Relaxed surfaces of Rb2SCl4 (I4/mmm)

Miller indices refer to the conventional cell with roughly a = 7.4 Å, c = 9.0 Å. A slab's termination, or an adsorbate's site, needn't be the most stable one. Unless it was free, the lattice is the bulk crystal's, which may come from another functional.

A (101) slab (12 Cl, 6 Rb and 3 S atoms), relaxed in r2SCAN+rVV10:
21
Lattice="6.6399 0 0 2.8308 6.0062 0 0 0 29.6475" pbc="T T F"
Cl 3.853 0.473 7.971
Cl 2.07 3.284 7.971
Rb 0.56 0.355 8.062
S 3.8 2.41 9.271
Cl 5.596 1.556 10.627
Cl 3.793 4.399 10.627
Rb 7.12 4.516 10.692
Rb 4.303 2.729 13.452
Cl 7.623 2.853 13.524
Cl 5.83 5.679 13.524
S 7.618 4.831 14.824
Cl 4.783 0.804 16.123
Cl 2.766 3.984 16.123
Rb 1.462 0.927 16.195
Cl 6.81 2.101 19.02
Rb 8.116 5.147 18.956
Cl 4.804 5.264 19.02
S 1.966 1.247 20.376
Rb 5.206 3.302 21.585
Cl 3.696 0.373 21.676
Cl 1.913 3.184 21.676

A (213) slab (20 Cl, 10 Rb and 5 S atoms), relaxed in r2SCAN+rVV10:
35
Lattice="6.6399 0 0 -2.8308 15.4405 0 0 0 27.4772" pbc="T T F"
Cl 5.856 1.072 7.911
Cl 0.908 3.698 8.927
Rb 4.26 3.748 9.031
S 0.839 1.391 9.406
Cl 3.056 6.672 10.027
Cl -1.954 14.504 9.955
Rb 1.403 14.583 10.013
Cl 4.818 9.339 11.045
Cl 2.726 1.749 11.071
Rb 1.524 9.311 11.139
S 4.776 7.033 11.562
Rb 1.444 4.557 12.123
Cl 4.764 4.726 12.111
Cl 0.273 12.261 12.113
Cl -0.071 7.352 13.14
Cl 1.932 14.933 13.249
Rb -1.388 15.056 13.203
S 1.957 12.621 13.739
Cl 1.981 10.31 14.228
Cl 0.176 2.451 14.337
Rb -1.338 10.187 14.275
Cl 1.98 5.077 15.366
Rb 5.3 5.245 15.355
Cl 3.64 12.982 15.364
S 1.968 2.769 15.916
Rb 5.22 0.492 16.338
Cl 1.926 0.464 16.432
Cl 4.018 8.053 16.406
Cl 3.688 3.131 17.45
Cl -0.773 10.739 17.522
Rb 2.51 10.66 17.464
S -0.735 8.412 18.071
Rb 2.484 6.055 18.446
Cl -0.804 6.105 18.55
Cl 0.889 8.731 19.566

A (112) slab (16 Cl, 8 Rb and 4 S atoms), relaxed in r2SCAN+rVV10:
28
Lattice="6.6399 0 0 0 10.0582 0 0 0 28.8428" pbc="T T F"
Cl 5.882 0 7.893
S 0.847 0 9.42
Cl 0.905 2.371 9.451
Cl 0.905 7.687 9.451
Rb 4.263 2.345 9.577
Rb 4.263 7.713 9.577
Cl 3.095 5.029 11.111
Cl 2.743 0 11.155
Rb 1.503 2.564 12.729
Rb 1.503 7.494 12.729
Cl 4.835 2.664 12.804
S 4.863 5.029 12.803
Cl 4.835 7.394 12.804
Cl 6.547 5.029 14.366
Cl 0.197 0 14.477
S 1.881 0 16.04
Cl 1.91 2.365 16.039
Cl 1.91 7.693 16.039
Rb 5.241 2.465 16.114
Rb 5.241 7.593 16.114
Cl 3.649 0 17.732
Cl 4.001 5.029 17.688
Rb 2.481 2.684 19.265
Rb 2.481 7.375 19.265
Cl 5.839 2.658 19.392
S 5.897 5.029 19.423
Cl 5.839 7.401 19.392
Cl 0.862 5.029 20.949

A (100) slab (16 Cl, 8 Rb and 4 S atoms), relaxed in r2SCAN+rVV10:
28
Lattice="7.1122 0 0 0 8.6709 0 0 0 29.9165" pbc="T T F"
Cl 1.603 0 8.084
Cl 5.509 0 8.084
S 0 0 9.613
Rb 3.556 2.041 9.85
Rb 3.556 6.63 9.85
Cl 1.826 4.335 11.361
Cl 5.286 4.335 11.361
Cl 1.747 0 11.484
Cl 5.365 0 11.484
Rb 0 2.159 13.11
S 3.556 4.335 13.103
Rb 0 6.512 13.11
Cl 1.937 4.335 14.727
Cl 5.175 4.335 14.727
Cl 1.619 0 15.19
Cl 5.494 0 15.19
S 0 0 16.813
Rb 3.556 2.176 16.806
Rb 3.556 6.495 16.806
Cl 1.809 4.335 18.432
Cl 5.303 4.335 18.432
Cl 1.73 0 18.556
Cl 5.382 0 18.556
Rb 0 2.294 20.066
Rb 0 6.377 20.066
S 3.556 4.335 20.304
Cl 1.953 4.335 21.833
Cl 5.159 4.335 21.833

A (301) slab (20 Cl, 10 Rb and 5 S atoms), relaxed in r2SCAN+rVV10:
35
Lattice="7.1122 0 0 3.5561 13.4837 0 0 0 28.2768" pbc="T T F"
Cl 5.171 11.97 8.023
Cl 9.053 11.97 8.023
Rb 7.112 9.453 9.183
S 3.556 11.577 9.502
Cl 5.441 6.813 10.155
Cl 8.784 6.813 10.155
Rb 7.112 13.465 10.27
Cl 5.295 11.093 11.289
Cl 8.929 11.093 11.289
Rb 3.556 4.475 11.444
S 7.112 6.469 11.756
Rb 3.556 8.582 12.38
Cl 1.884 1.809 12.516
Cl 5.228 1.809 12.516
Cl 1.663 6.102 13.439
Cl 5.449 6.102 13.439
Rb 3.556 12.667 13.54
S 3.556 1.368 14.138
Rb 7.112 3.553 14.737
Cl 5.219 10.118 14.837
Cl 9.005 10.118 14.837
Cl 1.884 0.928 15.761
Cl 5.228 0.928 15.761
Rb 7.112 7.638 15.897
S 3.556 9.751 16.521
Rb 7.112 11.745 16.833
Cl 1.739 5.127 16.987
Cl 5.373 5.127 16.987
Rb 3.556 2.755 18.007
Cl 5.228 9.407 18.122
Cl 8.997 9.407 18.122
S 7.112 4.643 18.774
Rb 3.556 6.768 19.094
Cl 1.615 4.25 20.254
Cl 5.497 4.25 20.254

A (312) slab (24 Cl, 12 Rb and 6 S atoms), relaxed in r2SCAN+rVV10 with the first 19 atoms held:
42
Lattice="6.6399 0 0 -1.9567 16.5436 0 0 0 28.8184" pbc="T T F"
Rb 0.489 1.979 11.943
S 0 6.115 11.943
Rb -0.489 10.251 11.943
Cl 2.831 10.341 12.06
Cl 1.793 4.888 12.883
Cl 1.038 13.007 12.999
Cl 0 7.555 13.823
Rb 3.32 7.644 13.939
S 2.831 11.78 13.939
Rb 2.342 15.916 13.939
Cl -0.978 16.005 14.056
Cl 4.624 10.553 14.879
Cl 5.825 2.128 14.996
Cl 2.831 13.219 15.819
S 0.978 0.901 15.936
Rb 0.489 5.037 15.936
Rb -0.489 13.309 15.936
Cl 3.809 5.126 16.052
Cl 0.815 16.217 16.876
Cl 2.184 15.564 8.002
Rb -1.083 15.325 8.351
Cl 2.235 1.673 8.91
Cl -0.831 12.454 9.58
S 3.937 0.444 9.897
Rb 3.383 4.601 10.036
Rb 2.474 12.864 10.004
Cl 0.034 4.679 10.059
Cl 4.863 7.334 11.006
Cl 3.734 15.73 10.979
Cl 3.809 1.845 11.802
Cl 2.012 7.848 17.019
Cl 0.962 2.34 17.813
Rb 4.257 2.347 17.841
S 3.876 6.543 17.981
Rb 3.242 10.72 18.008
Cl -0.087 10.642 18.104
Cl 5.536 5.245 18.871
Cl 4.945 13.314 18.941
Cl 3.959 7.973 19.821
S -0.062 11.91 19.754
Rb 0.639 7.751 19.98
Cl 1.622 10.666 20.844

A (111) slab (40 Cl, 20 Rb and 10 S atoms), relaxed in r2SCAN+rVV10:
70
Lattice="11.2146 0 0 2.1936 17.9803 0 0 0 26.7758" pbc="T T F"
Cl 9.853 1.886 7.889
Cl 2.005 6.741 8.017
Cl 3.006 15.752 8.037
S 13.076 17.77 8.113
Cl 8.938 15.655 8.244
Rb 7.027 0.865 9.008
Rb 11.676 14.105 9.133
Rb 4.863 5.654 9.163
Rb 2.912 9.549 9.357
Cl 5.868 8.578 9.763
Cl 7.588 4.03 10.004
S 1.111 6.273 10.034
Cl 12.263 17.416 9.989
Cl 2.181 4.146 10.071
Cl 11.24 8.381 10.118
S 7.87 15.122 10.147
Cl 6.731 17.205 10.142
Cl 3.248 12.666 10.157
Cl 8.892 12.979 10.196
Rb 10.54 2.792 10.954
Rb 8.376 7.081 11.153
Rb 3.97 15.77 11.177
Rb 6.166 11.452 11.278
Cl 7.738 1.305 12.137
S 6.612 3.429 12.202
Cl 11.238 5.714 12.209
Cl 1.979 1.002 12.333
Cl 5.613 5.526 12.316
Cl 12.378 14.425 12.301
Cl 6.696 14.529 12.291
S 2.247 12.273 12.423
Cl 3.341 10.226 12.522
Cl 8.873 10.065 12.605
Rb 2.71 4.237 13.337
Rb 7.242 17.587 13.337
Rb 11.795 8.667 13.439
Rb 9.457 13.298 13.439
Cl 5.632 2.839 14.171
Cl 11.164 2.678 14.254
S 1.043 0.631 14.353
Cl 12.526 11.902 14.443
Cl 8.892 7.378 14.46
Cl 10.003 16.356 14.485
Cl 4.321 16.459 14.474
Cl 3.267 7.19 14.567
S 7.893 9.474 14.574
Cl 6.767 11.599 14.639
Rb 8.339 1.452 15.498
Rb 6.129 5.823 15.623
Rb 12.728 15.114 15.599
Rb 3.965 10.112 15.822
Cl 0.042 0.238 16.619
Cl 9.967 13.68 16.634
S 8.829 15.762 16.629
Cl 7.806 17.905 16.58
Cl 3.265 4.523 16.657
S 2.179 6.631 16.742
Cl 1.109 8.758 16.705
Cl 6.917 8.874 16.772
Cl 4.435 13.468 16.787
Cl 8.637 4.326 17.013
Rb 11.593 3.355 17.419
Rb 9.642 7.25 17.613
Rb 5.023 16.779 17.643
Rb 7.478 12.039 17.768
Cl 7.76 15.23 18.532
S 3.623 13.115 18.663
Cl 2.477 15.132 18.739
Cl 1.285 6.163 18.759
Cl 4.651 11.018 18.887

A (211) slab (16 Cl, 8 Rb and 4 S atoms), relaxed in r2SCAN+rVV10 with the first 10 atoms held:
28
Lattice="6.6399 0 0 1.8524 11.0606 0 0 0 27.8008" pbc="T T F"
Cl 3.809 0.439 12.298
Rb 0.489 0.505 12.429
Cl 4.847 5.95 12.473
S 6.64 4.573 13.176
Cl 1.793 3.197 13.879
Rb 6.151 8.641 13.922
Cl 2.831 8.708 14.053
Cl 6.64 5.65 15.284
Rb 3.32 5.717 15.415
Cl 5.825 0.101 15.459
Cl 5.927 9.376 8.054
Rb 2.655 9.116 8.29
Cl 2.937 6.072 8.977
Cl 2.184 0.744 9.441
Rb 6.251 6.379 9.501
S 5.751 10.45 10.188
Rb 3.261 3.528 10.886
Cl 7.531 9.009 10.991
Cl 6.597 3.471 11.057
S 2.95 9.759 16.189
Cl 4.631 8.363 16.82
Cl 3.746 2.69 17.048
Rb 7.07 2.761 16.952
Cl 3.066 10.868 18.244
Cl 2.101 5.169 18.34
Rb 6.411 10.51 18.431
S 3.769 3.637 18.898
Cl 5.443 2.251 19.743
